Relaxed structures from a DFT study of HCl adsorbed on Ge(100)-(2×1), with one OH and one H on each dimer, and every OH on the same side of the row

They can include metastable forms and reference structures, such as a clean host or a free molecule. Learned potentials proposed many of the starting structures, and made any amorphous part.

A slab (ClGe56H25O4), relaxed in r2SCAN+rVV10 with the first 32 atoms held:
86
Lattice="11.3135 0 0 0 11.3135 0 0 0 28" pbc="T T F"
H 3.679 0.85 5.012
H 9.329 0.845 5
H 4.81 1.982 5.005
H 10.466 1.981 5.005
H 0.845 3.673 5
H 6.507 3.678 5.011
H 1.98 4.81 5.005
H 7.639 4.811 5.005
H 3.673 6.502 5
H 9.335 6.507 5.012
H 4.809 7.638 5.005
H 10.467 7.639 5.005
H 0.85 9.335 5.012
H 6.502 9.33 5
H 1.982 10.467 5.005
H 7.637 10.466 5.005
Ge 2.828 0 5.94
Ge 8.485 0 5.94
Ge 0 2.828 5.94
Ge 5.657 2.828 5.94
Ge 2.828 5.657 5.94
Ge 8.485 5.657 5.94
Ge 0 8.485 5.94
Ge 5.657 8.485 5.94
Ge 1.414 1.414 7.354
Ge 7.071 1.414 7.354
Ge 4.243 4.243 7.354
Ge 9.899 4.243 7.354
Ge 1.414 7.071 7.354
Ge 7.071 7.071 7.354
Ge 4.243 9.899 7.354
Ge 9.899 9.899 7.354
Ge 11.286 0.021 8.76
Ge 8.493 2.804 8.76
Ge 2.81 2.851 8.759
Ge 0.022 5.651 8.764
Ge 5.636 5.673 8.761
Ge 2.843 8.454 8.756
Ge 8.468 8.508 8.764
Ge 5.691 11.297 8.76
Ge 4.268 1.433 10.085
Ge 7.064 4.237 10.1
Ge 9.909 7.09 10.109
Ge 1.397 9.88 10.08
Ge 9.879 1.406 10.249
Ge 1.417 4.251 10.243
Ge 4.237 7.061 10.245
Ge 7.084 9.906 10.257
Ge 8.514 5.631 11.44
Ge 2.875 11.267 11.385
Ge 5.644 2.851 11.509
Ge 11.297 8.517 11.516
Ge 11.289 2.844 11.666
Ge 2.82 5.659 11.721
Ge 5.667 8.471 11.676
Ge 8.479 0.008 11.751
Ge 1.489 1.313 12.843
Ge 7.155 6.976 12.939
Ge 9.823 4.299 13.026
Ge 1.327 7.14 13.026
Ge 4.194 9.954 12.979
Ge 6.991 1.506 13.053
Ge 4.315 4.226 13.094
Ge 9.955 9.853 13.126
Ge 3.36 2.211 14.102
Ge 0.65 10.814 14.223
Ge 5.146 0.473 14.284
Ge 7.974 3.346 14.325
Ge 6.252 5.167 14.307
Ge 10.79 6.16 14.286
Ge 8.979 7.909 14.274
Ge 2.356 8.979 14.257
H 5.415 0.099 15.741
H 11.163 5.785 15.728
H 2.723 8.662 15.715
O 2.497 2.468 15.828
H 8.385 2.986 15.755
O 0.646 0.354 15.85
O 6.041 5.955 15.896
O 8.428 8.302 15.931
H 1.923 1.701 16.071
H 7.721 7.692 16.192
H 3.315 2.641 16.448
H 5.703 5.276 16.51
H 0.31 11.126 16.573
Cl 5.077 3.094 16.721

A slab (ClGe56H25O4), relaxed in r2SCAN+rVV10 with the first 32 atoms held:
86
Lattice="11.3135 0 0 0 11.3135 0 0 0 28" pbc="T T F"
H 3.679 0.85 5.012
H 9.329 0.845 5
H 4.81 1.982 5.005
H 10.466 1.981 5.005
H 0.845 3.673 5
H 6.507 3.678 5.011
H 1.98 4.81 5.005
H 7.639 4.811 5.005
H 3.673 6.502 5
H 9.335 6.507 5.012
H 4.809 7.638 5.005
H 10.467 7.639 5.005
H 0.85 9.335 5.012
H 6.502 9.33 5
H 1.982 10.467 5.005
H 7.637 10.466 5.005
Ge 2.828 0 5.94
Ge 8.485 0 5.94
Ge 0 2.828 5.94
Ge 5.657 2.828 5.94
Ge 2.828 5.657 5.94
Ge 8.485 5.657 5.94
Ge 0 8.485 5.94
Ge 5.657 8.485 5.94
Ge 1.414 1.414 7.354
Ge 7.071 1.414 7.354
Ge 4.243 4.243 7.354
Ge 9.899 4.243 7.354
Ge 1.414 7.071 7.354
Ge 7.071 7.071 7.354
Ge 4.243 9.899 7.354
Ge 9.899 9.899 7.354
Ge 11.29 0.019 8.759
Ge 2.812 2.848 8.76
Ge 8.496 2.807 8.758
Ge 0.026 5.642 8.761
Ge 5.634 5.68 8.762
Ge 2.846 8.459 8.758
Ge 8.465 8.506 8.761
Ge 5.681 11.298 8.761
Ge 4.253 1.423 10.095
Ge 7.056 4.234 10.094
Ge 9.904 7.077 10.095
Ge 1.417 9.899 10.086
Ge 9.885 1.408 10.241
Ge 1.425 4.25 10.247
Ge 4.244 7.076 10.255
Ge 7.066 9.892 10.25
Ge 8.49 5.643 11.439
Ge 2.872 11.277 11.437
Ge 5.638 2.845 11.493
Ge 11.312 8.5 11.477
Ge 8.46 0.005 11.71
Ge 0 2.822 11.668
Ge 2.845 5.656 11.721
Ge 5.649 8.493 11.718
Ge 1.511 1.339 12.908
Ge 6.973 1.48 13.021
Ge 9.824 4.284 12.981
Ge 7.11 6.962 12.98
Ge 1.366 7.162 13.008
Ge 9.979 9.881 13.047
Ge 4.312 4.191 13.083
Ge 4.194 9.979 13.055
Ge 9.072 7.87 14.096
Ge 10.845 6.118 14.237
Ge 0.611 10.821 14.232
Ge 5.12 0.542 14.314
Ge 3.315 2.285 14.253
Ge 8.001 3.301 14.272
Ge 6.263 5.084 14.311
Ge 2.333 9 14.296
H 8.396 2.946 15.712
H 11.113 5.828 15.724
H 5.484 0.226 15.764
H 2.644 8.642 15.754
Cl 5.802 8.574 15.775
O 0.356 0.259 15.858
O 2.704 2.701 15.884
O 6.08 5.491 16.033
O 8.557 8.227 15.958
H 7.472 8.416 15.955
H 2.022 2.066 16.143
H 5.785 6.419 16.115
H 8.673 7.436 16.503
H 0.082 10.938 16.528

A slab (ClGe56H25O4), relaxed in r2SCAN+rVV10 with the first 32 atoms held:
86
Lattice="11.3135 0 0 0 11.3135 0 0 0 28" pbc="T T F"
H 3.679 0.85 5.012
H 9.329 0.845 5
H 4.81 1.982 5.005
H 10.466 1.981 5.005
H 0.845 3.673 5
H 6.507 3.678 5.011
H 1.98 4.81 5.005
H 7.639 4.811 5.005
H 3.673 6.502 5
H 9.335 6.507 5.012
H 4.809 7.638 5.005
H 10.467 7.639 5.005
H 0.85 9.335 5.012
H 6.502 9.33 5
H 1.982 10.467 5.005
H 7.637 10.466 5.005
Ge 2.828 0 5.94
Ge 8.485 0 5.94
Ge 0 2.828 5.94
Ge 5.657 2.828 5.94
Ge 2.828 5.657 5.94
Ge 8.485 5.657 5.94
Ge 0 8.485 5.94
Ge 5.657 8.485 5.94
Ge 1.414 1.414 7.354
Ge 7.071 1.414 7.354
Ge 4.243 4.243 7.354
Ge 9.899 4.243 7.354
Ge 1.414 7.071 7.354
Ge 7.071 7.071 7.354
Ge 4.243 9.899 7.354
Ge 9.899 9.899 7.354
Ge 11.291 0.017 8.761
Ge 8.497 2.8 8.759
Ge 2.809 2.854 8.761
Ge 0.03 5.645 8.759
Ge 5.634 5.675 8.762
Ge 2.838 8.457 8.763
Ge 8.467 8.508 8.76
Ge 5.683 11.302 8.757
Ge 4.258 1.43 10.088
Ge 7.051 4.221 10.092
Ge 9.919 7.089 10.091
Ge 1.396 9.884 10.099
Ge 9.891 1.405 10.247
Ge 7.077 9.91 10.244
Ge 1.429 4.261 10.253
Ge 4.228 7.057 10.253
Ge 8.525 5.616 11.4
Ge 2.862 11.286 11.411
Ge 5.623 2.852 11.511
Ge 11.296 8.499 11.52
Ge 8.481 0.001 11.728
Ge 0.004 2.833 11.667
Ge 5.647 8.491 11.668
Ge 2.83 5.659 11.758
Ge 1.517 1.345 12.894
Ge 7.161 6.978 12.873
Ge 6.988 1.49 13.016
Ge 9.846 4.305 12.995
Ge 4.185 9.972 13
Ge 4.284 4.176 13.131
Ge 1.344 7.157 13.055
Ge 9.942 9.85 13.107
Ge 6.276 5.137 14.202
Ge 8.972 7.864 14.226
Ge 0.605 10.834 14.211
Ge 5.145 0.505 14.279
Ge 3.318 2.227 14.293
Ge 8.003 3.329 14.266
Ge 10.806 6.149 14.285
Ge 2.33 9.025 14.28
H 5.51 0.108 15.717
H 8.36 3.002 15.722
H 11.12 5.778 15.742
H 2.677 8.762 15.749
O 8.143 7.996 15.845
O 0.422 0.283 15.852
O 5.978 5.768 15.9
O 2.709 2.446 15.956
H 1.955 1.85 16.091
Cl 3.115 5.845 16.077
H 4.482 5.896 16.095
H 6.535 6.549 16.062
H 8.75 8.166 16.572
H 0.352 10.945 16.558

A slab (ClGe56H25O4), relaxed in r2SCAN+rVV10 with the first 32 atoms held:
86
Lattice="11.3135 0 0 0 11.3135 0 0 0 28" pbc="T T F"
H 3.679 0.85 5.012
H 9.329 0.845 5
H 4.81 1.982 5.005
H 10.466 1.981 5.005
H 0.845 3.673 5
H 6.507 3.678 5.011
H 1.98 4.81 5.005
H 7.639 4.811 5.005
H 3.673 6.502 5
H 9.335 6.507 5.012
H 4.809 7.638 5.005
H 10.467 7.639 5.005
H 0.85 9.335 5.012
H 6.502 9.33 5
H 1.982 10.467 5.005
H 7.637 10.466 5.005
Ge 2.828 0 5.94
Ge 8.485 0 5.94
Ge 0 2.828 5.94
Ge 5.657 2.828 5.94
Ge 2.828 5.657 5.94
Ge 8.485 5.657 5.94
Ge 0 8.485 5.94
Ge 5.657 8.485 5.94
Ge 1.414 1.414 7.354
Ge 7.071 1.414 7.354
Ge 4.243 4.243 7.354
Ge 9.899 4.243 7.354
Ge 1.414 7.071 7.354
Ge 7.071 7.071 7.354
Ge 4.243 9.899 7.354
Ge 9.899 9.899 7.354
Ge 11.292 0.022 8.759
Ge 2.806 2.85 8.76
Ge 8.501 2.816 8.764
Ge 0.017 5.635 8.76
Ge 5.64 5.677 8.762
Ge 2.857 8.461 8.757
Ge 8.463 8.505 8.762
Ge 5.676 11.291 8.758
Ge 4.241 1.411 10.087
Ge 7.072 4.252 10.11
Ge 9.895 7.068 10.094
Ge 1.422 9.898 10.077
Ge 9.894 1.419 10.245
Ge 1.41 4.242 10.249
Ge 4.253 7.07 10.252
Ge 7.066 9.896 10.251
Ge 0.021 8.475 11.436
Ge 5.659 2.815 11.46
Ge 8.485 5.669 11.491
Ge 2.836 11.301 11.452
Ge 8.479 0.005 11.696
Ge 11.305 2.829 11.706
Ge 2.828 5.66 11.696
Ge 5.659 8.485 11.723
Ge 1.486 1.335 12.986
Ge 6.992 1.478 13.021
Ge 4.293 4.152 12.995
Ge 9.834 4.32 13.03
Ge 1.352 7.143 13
Ge 9.983 9.827 12.955
Ge 4.168 9.973 13.018
Ge 7.165 7.037 13.063
Ge 6.196 5.094 14.199
Ge 0.531 10.773 14.226
Ge 5.137 0.511 14.286
Ge 3.349 2.28 14.261
Ge 7.979 3.33 14.284
Ge 10.83 6.168 14.278
Ge 9.104 7.983 14.277
Ge 2.311 8.997 14.271
H 5.506 0.141 15.73
H 8.297 2.988 15.747
H 11.243 5.811 15.713
H 2.669 8.629 15.719
O 0.083 0.008 15.879
O 2.859 2.787 15.909
O 8.886 8.651 15.922
H 2.202 2.179 16.267
Cl 5.514 5.577 16.258
H 10.748 10.718 16.265
H 8.765 7.899 16.529
O 8.554 6.068 16.91
H 7.614 5.829 16.959
H 9.008 5.498 17.537

A slab (Ge56H24O4), relaxed in r2SCAN+rVV10 with the first 32 atoms held:
84
Lattice="11.3135 0 0 0 11.3135 0 0 0 28" pbc="T T F"
H 3.679 0.85 5.012
H 9.329 0.845 5
H 4.81 1.982 5.005
H 10.466 1.981 5.005
H 0.845 3.673 5
H 6.507 3.678 5.011
H 1.98 4.81 5.005
H 7.639 4.811 5.005
H 3.673 6.502 5
H 9.335 6.507 5.012
H 4.809 7.638 5.005
H 10.467 7.639 5.005
H 0.85 9.335 5.012
H 6.502 9.33 5
H 1.982 10.467 5.005
H 7.637 10.466 5.005
Ge 2.828 0 5.94
Ge 8.485 0 5.94
Ge 0 2.828 5.94
Ge 5.657 2.828 5.94
Ge 2.828 5.657 5.94
Ge 8.485 5.657 5.94
Ge 0 8.485 5.94
Ge 5.657 8.485 5.94
Ge 1.414 1.414 7.354
Ge 7.071 1.414 7.354
Ge 4.243 4.243 7.354
Ge 9.899 4.243 7.354
Ge 1.414 7.071 7.354
Ge 7.071 7.071 7.354
Ge 4.243 9.899 7.354
Ge 9.899 9.899 7.354
Ge 11.29 0.019 8.761
Ge 8.498 2.801 8.759
Ge 2.809 2.851 8.76
Ge 0.027 5.644 8.761
Ge 5.635 5.676 8.761
Ge 2.841 8.458 8.76
Ge 8.466 8.508 8.761
Ge 5.684 11.301 8.759
Ge 4.258 1.429 10.092
Ge 7.056 4.228 10.092
Ge 9.911 7.084 10.093
Ge 1.401 9.887 10.093
Ge 9.889 1.405 10.248
Ge 1.421 4.25 10.25
Ge 4.235 7.064 10.25
Ge 7.079 9.909 10.248
Ge 8.515 5.623 11.417
Ge 2.862 11.284 11.418
Ge 5.639 2.846 11.503
Ge 11.294 8.505 11.504
Ge 8.481 0.003 11.733
Ge 11.309 2.827 11.677
Ge 2.833 5.652 11.73
Ge 5.658 8.489 11.678
Ge 1.513 1.336 12.907
Ge 7.149 6.971 12.907
Ge 6.99 1.495 13.03
Ge 9.828 4.295 13.004
Ge 1.339 7.145 13.019
Ge 4.19 9.97 13.004
Ge 4.302 4.183 13.096
Ge 9.952 9.847 13.101
Ge 8.982 7.872 14.226
Ge 0.613 10.816 14.227
Ge 5.136 0.513 14.285
Ge 3.322 2.257 14.266
Ge 7.972 3.35 14.285
Ge 6.228 5.163 14.267
Ge 10.805 6.147 14.266
Ge 2.338 8.993 14.266
H 5.495 0.122 15.726
H 8.363 2.989 15.726
H 11.145 5.792 15.723
H 2.694 8.653 15.723
O 0.431 0.253 15.87
O 2.722 2.618 15.913
O 5.867 5.763 15.913
O 8.23 8.053 15.869
H 2.01 1.999 16.131
H 6.486 6.475 16.131
H 8.879 8.203 16.564
H 0.294 10.916 16.566
